Relaxed structures: Cmcm Nb2B3(111) on Fm-3m VH2(110)

2 cells of Nb2B3(111) on 7 of VH2(110), with [10-1] along [1-1-4]; the film is strained by −0.1% and −2.8% in the plane and +0.5% along its normal. The learned potential PET-MAD placed the film on the substrate, for up to three pairs of terminations. DFT then relaxed up to 6 Å on each side of the interface, with the rest of the substrate held and the rest of the film rigid, and the same atoms of each slab alone.

The interface (72 B, 98 H, 48 Nb and 49 V atoms), relaxed in r2SCAN+rVV10:
267
Lattice="2.9569 8.3635 0 -8.8708 4.1818 0 0 0 38.4" pbc="T T F"
H -1.47 1.002 7.638
H -4.424 3.163 7.635
H -1.467 3.163 7.635
H -7.384 5.184 7.638
H -4.427 5.184 7.638
H -1.47 5.184 7.638
H 1.487 5.184 7.638
H -7.381 7.345 7.635
H -4.424 7.345 7.635
H -1.467 7.345 7.635
H 1.49 7.345 7.635
H -4.427 9.365 7.638
H -1.47 9.365 7.638
H -4.424 11.527 7.635
V -5.903 4.173 8.061
V -2.946 4.173 8.061
V 0.011 4.173 8.061
V -5.903 8.354 8.061
V -2.946 8.354 8.061
V 0.011 8.354 8.061
V -5.903 12.536 8.061
V -1.481 2.089 9.128
V -7.394 6.271 9.128
V -4.437 6.271 9.128
V -1.481 6.271 9.128
V 1.476 6.271 9.128
V -4.437 10.453 9.128
V -1.481 10.453 9.128
H -0.001 1.143 9.275
H -5.915 3.031 9.28
H -2.958 3.031 9.28
H -0.001 3.031 9.28
H -5.915 5.325 9.275
H -2.958 5.325 9.275
H -0.001 5.325 9.275
H -5.915 7.213 9.28
H -2.958 7.213 9.28
H -0.001 7.213 9.28
H -5.915 9.507 9.275
H -2.958 9.507 9.275
H -0.001 9.507 9.275
H -5.915 11.395 9.28
V -0.001 0 10.669
H -1.479 1.062 10.658
H -4.436 3.116 10.658
H -1.479 3.116 10.658
V -5.915 4.182 10.669
V -2.958 4.182 10.669
V -0.001 4.182 10.669
H -7.393 5.243 10.658
H -4.436 5.243 10.658
H -1.479 5.243 10.658
H 1.478 5.243 10.658
H -7.393 7.298 10.658
H -4.436 7.298 10.658
H -1.479 7.298 10.658
H 1.478 7.298 10.658
V -5.915 8.364 10.669
V -2.958 8.364 10.669
V -0.001 8.364 10.669
H -4.436 9.425 10.658
H -1.479 9.425 10.658
H -4.436 11.48 10.658
H 0 1.045 12.122
V -4.435 2.091 12.122
V -1.479 2.091 12.122
H -5.914 3.136 12.122
H -2.957 3.136 12.122
H 0 3.136 12.122
H -5.914 5.227 12.122
H -2.957 5.227 12.122
H 0 5.227 12.122
V -7.392 6.273 12.122
V -4.435 6.273 12.122
V -1.479 6.273 12.122
V 1.479 6.273 12.122
H -5.914 7.318 12.122
H -2.957 7.318 12.122
H 0 7.318 12.122
H -5.914 9.409 12.122
H -2.957 9.409 12.122
H 0 9.409 12.122
V -4.435 10.454 12.122
H -5.914 11.5 12.122
H -1.448 0.985 13.549
V 0.016 4.168 13.486
H -1.497 5.17 13.501
H -1.529 7.392 13.505
H -1.485 3.129 13.555
V -2.977 4.146 13.582
H -7.336 5.197 13.565
H -4.429 5.241 13.623
H 1.483 5.223 13.569
H -7.363 7.332 13.554
H -4.432 7.338 13.64
H 1.47 7.371 13.562
V -5.912 8.382 13.609
V -0.031 8.408 13.58
V -5.868 12.516 13.614
H -4.43 3.092 13.659
V -5.868 4.169 13.668
H -4.459 9.455 13.681
H -1.52 9.47 13.666
H -4.394 11.47 13.657
V -2.98 8.405 13.756
H 0.068 2.995 14.829
H -0.098 5.352 14.795
V -1.64 6.299 14.908
H -0.163 7.316 14.938
H 0.174 1.033 15.044
V -1.415 1.997 14.998
H -3.043 5.213 15.041
V -7.252 6.27 15.017
V 1.377 6.335 15.007
H -2.963 3.069 15.065
H -5.892 7.389 15.111
H -0.019 9.407 15.144
H -5.994 9.454 15.091
H -5.881 3.205 15.243
H -5.792 5.18 15.184
V -4.422 6.329 15.161
V -1.539 10.464 15.238
H -5.976 11.557 15.2
H -3.078 9.427 15.311
V -4.493 10.504 15.251
H -2.986 7.435 15.378
V -0.294 4.184 16.079
H -1.061 0.885 16.339
H 1.192 5.273 16.329
H -7.634 7.364 16.33
V -0.838 8.255 16.33
H -1.557 2.955 16.392
H -1.544 5.407 16.427
H 0.766 7.259 16.397
V -2.853 4.17 16.502
V -8.239 4.256 16.564
H -4.713 7.421 16.567
V -6.274 8.406 16.612
H -6.957 5.525 16.714
H -4.034 11.436 16.712
H -4.149 5.482 16.812
H -4.853 9.631 16.789
V -5.497 4.257 16.863
H -1.896 9.603 16.915
H -4.171 3.018 16.981
V -3.402 8.528 17.078
H -2.053 7.369 17.383
B 0.559 3.726 17.93
Nb -1.057 1.933 17.964
Nb 0.518 6.13 17.955
B 2.012 7.939 17.963
B -1.112 4.359 18.057
B 0.397 8.507 18.135
B -6.859 3.845 18.576
B -5.301 7.999 18.554
Nb -6.934 6.214 18.727
Nb -5.435 10.407 18.693
B -8.485 4.432 18.817
B -6.962 8.593 18.782
B -1.53 5.574 19.202
Nb -1.532 7.877 19.236
B -0.077 9.76 19.212
Nb -3.053 3.7 19.254
B -5.416 4.483 19.406
Nb -3.967 6.319 19.398
B -3.912 8.658 19.435
Nb -2.506 10.514 19.431
B 1.527 5.657 20.043
B 0.022 1.483 20.058
Nb -0.075 3.857 20.174
Nb 1.408 8.037 20.196
B -1.675 2.056 20.263
B -0.175 6.233 20.256
B -5.826 5.749 20.774
B -4.343 9.932 20.78
Nb -7.403 3.957 20.931
Nb -5.924 8.131 20.92
B -7.508 6.326 21.038
B -6.023 10.505 21.033
B -2.105 3.299 21.458
Nb -2.057 5.619 21.531
B -0.622 7.479 21.46
Nb -0.582 9.804 21.553
Nb -4.512 4.083 21.736
Nb -3.033 8.262 21.724
B -4.443 6.398 21.777
B -2.969 10.585 21.786
B 0.989 3.376 22.283
B 2.467 7.554 22.294
Nb -0.595 1.572 22.401
Nb 0.885 5.759 22.396
B -0.712 3.945 22.496
B 0.77 8.128 22.5
B -6.36 3.475 23.08
B -4.88 7.655 23.076
Nb -6.465 5.854 23.184
Nb -4.985 10.034 23.184
B -8.041 4.048 23.3
B -6.564 8.23 23.292
B -1.136 5.186 23.72
B 0.342 9.368 23.72
Nb -2.572 3.338 23.805
Nb -1.093 7.519 23.805
Nb -3.56 5.986 24.023
Nb -2.082 10.168 24.023
B -4.995 4.138 24.105
B -3.517 8.32 24.105
B -8.427 5.28 24.529
B -6.948 9.462 24.529
Nb 0.349 3.458 24.634
Nb 1.827 7.64 24.634
B -1.246 1.654 24.741
B 0.232 5.836 24.741
B -5.417 5.38 25.35
B -3.938 9.562 25.35
Nb -7.014 3.581 25.459
Nb -5.536 7.763 25.459
B -7.109 5.938 25.562
B -5.631 10.119 25.562
B -1.665 2.897 25.98
B -0.186 7.079 25.98
Nb -1.623 5.221 26.065
Nb -0.144 9.403 26.065
Nb -4.092 3.692 26.277
Nb -2.613 7.873 26.277
B -4.052 6.018 26.365
B -2.573 10.2 26.365
B -7.479 7.163 26.806
B -6 11.344 26.806
Nb -0.181 1.17 26.913
Nb 1.297 5.351 26.913
B -0.296 3.544 27.016
B 1.182 7.726 27.016
B -5.947 3.087 27.615
B -4.469 7.268 27.615
Nb -6.061 5.46 27.702
Nb -4.583 9.642 27.702
B -7.637 3.667 27.824
B -6.159 7.849 27.824
Nb -2.175 2.946 28.311
B -0.713 4.806 28.259
Nb -0.697 7.128 28.311
B 0.766 8.988 28.259
Nb -3.119 5.588 28.52
Nb -1.641 9.77 28.52
B -4.564 3.744 28.638
B -3.085 7.926 28.638
Nb 0.772 3.059 29.113
Nb 2.25 7.241 29.113
B -8.008 4.871 29.23
B -6.53 9.053 29.23
B -0.813 1.249 29.41
B 0.665 5.431 29.41
Nb -6.565 3.161 29.867
Nb -5.086 7.343 29.867
B -6.66 5.591 30.02
B -5.181 9.773 30.02
B -5.038 4.99 30.067
B -3.559 9.172 30.067
B -1.325 2.559 30.46
B 0.153 6.741 30.46
Nb -1.219 4.851 30.557
Nb 0.259 9.033 30.557
Nb -3.654 3.328 30.775
B -3.563 5.655 30.82
Nb -2.175 7.51 30.775
B -2.085 9.837 30.82

The strained slab of Cmcm Nb2B3(111) alone (72 B and 48 Nb atoms), relaxed in r2SCAN+rVV10:
120
Lattice="2.9569 8.3635 0 -8.8708 4.1818 0 0 0 26.88" pbc="T T F"
B 0.506 3.704 6.921
B 1.985 7.886 6.921
Nb -1.018 1.892 7.136
B -1.078 4.245 7.121
Nb 0.461 6.074 7.136
B 0.401 8.427 7.122
B -8.403 4.378 7.554
B -6.925 8.559 7.554
B -6.809 3.811 7.734
B -5.33 7.992 7.734
Nb -6.94 6.212 7.881
Nb -5.461 10.393 7.881
B -1.681 5.573 8.024
B -0.202 9.755 8.024
Nb -2.979 3.667 8.399
Nb -1.5 7.849 8.399
B -5.399 4.485 8.479
B -3.92 8.667 8.479
Nb -3.975 6.337 8.613
Nb -2.496 10.519 8.613
B 0.018 1.428 9.131
B 1.496 5.61 9.131
B -1.663 2.01 9.344
Nb -0.07 3.82 9.279
B -0.184 6.192 9.344
Nb 1.408 8.002 9.279
B -5.823 5.722 9.917
B -4.345 9.904 9.917
Nb -7.412 3.938 10.069
B -7.515 6.303 10.136
Nb -5.933 8.12 10.069
B -6.036 10.485 10.136
B -2.092 3.272 10.547
B -0.613 7.454 10.547
Nb -2.054 5.596 10.634
Nb -0.575 9.778 10.634
Nb -4.507 4.063 10.851
B -4.468 6.384 10.933
Nb -3.029 8.244 10.851
B -2.99 10.566 10.933
B 0.979 3.352 11.393
B 2.457 7.533 11.393
Nb -0.6 1.548 11.491
Nb 0.879 5.729 11.491
B -0.712 3.919 11.604
B 0.766 8.1 11.604
B -6.371 3.462 12.189
B -4.892 7.644 12.189
Nb -6.476 5.845 12.309
Nb -4.997 10.027 12.309
B -8.054 4.027 12.415
B -6.576 8.209 12.415
B -1.141 5.165 12.831
B 0.338 9.347 12.831
Nb -2.576 3.316 12.915
Nb -1.097 7.498 12.915
Nb -3.565 5.965 13.133
Nb -2.086 10.146 13.133
B -5 4.117 13.215
B -3.521 8.299 13.215
B -8.431 5.259 13.64
B -6.953 9.44 13.64
Nb 0.345 3.437 13.744
Nb 1.823 7.618 13.744
B -1.251 1.633 13.851
B 0.228 5.815 13.851
B -5.421 5.359 14.46
B -3.943 9.541 14.46
Nb -7.018 3.56 14.569
Nb -5.54 7.742 14.569
B -7.114 5.916 14.672
B -5.635 10.098 14.672
B -1.669 2.876 15.09
B -0.19 7.058 15.09
Nb -1.627 5.2 15.175
Nb -0.148 9.381 15.175
Nb -4.096 3.67 15.387
Nb -2.617 7.852 15.387
B -4.056 5.997 15.475
B -2.578 10.178 15.475
B -7.483 7.141 15.916
B -6.005 11.323 15.916
Nb -0.185 1.149 16.023
Nb 1.293 5.33 16.023
B -0.3 3.523 16.126
B 1.178 7.704 16.126
B -5.951 3.065 16.725
B -4.473 7.247 16.725
Nb -6.066 5.439 16.812
Nb -4.587 9.621 16.812
B -7.642 3.646 16.934
B -6.163 7.827 16.934
Nb -2.179 2.925 17.421
B -0.717 4.785 17.369
Nb -0.701 7.107 17.421
B 0.761 8.966 17.369
Nb -3.123 5.566 17.63
Nb -1.645 9.748 17.63
B -4.568 3.723 17.748
B -3.09 7.905 17.748
Nb 0.767 3.038 18.223
Nb 2.246 7.22 18.223
B -8.012 4.85 18.34
B -6.534 9.032 18.34
B -0.817 1.228 18.52
B 0.661 5.41 18.52
Nb -6.569 3.14 18.977
Nb -5.091 7.322 18.977
B -6.664 5.57 19.13
B -5.186 9.751 19.13
B -5.042 4.969 19.177
B -3.564 9.15 19.177
B -1.33 2.538 19.57
B 0.149 6.72 19.57
Nb -1.224 4.83 19.667
Nb 0.255 9.011 19.667
Nb -3.658 3.306 19.885
B -3.568 5.634 19.931
Nb -2.18 7.488 19.885
B -2.089 9.816 19.931
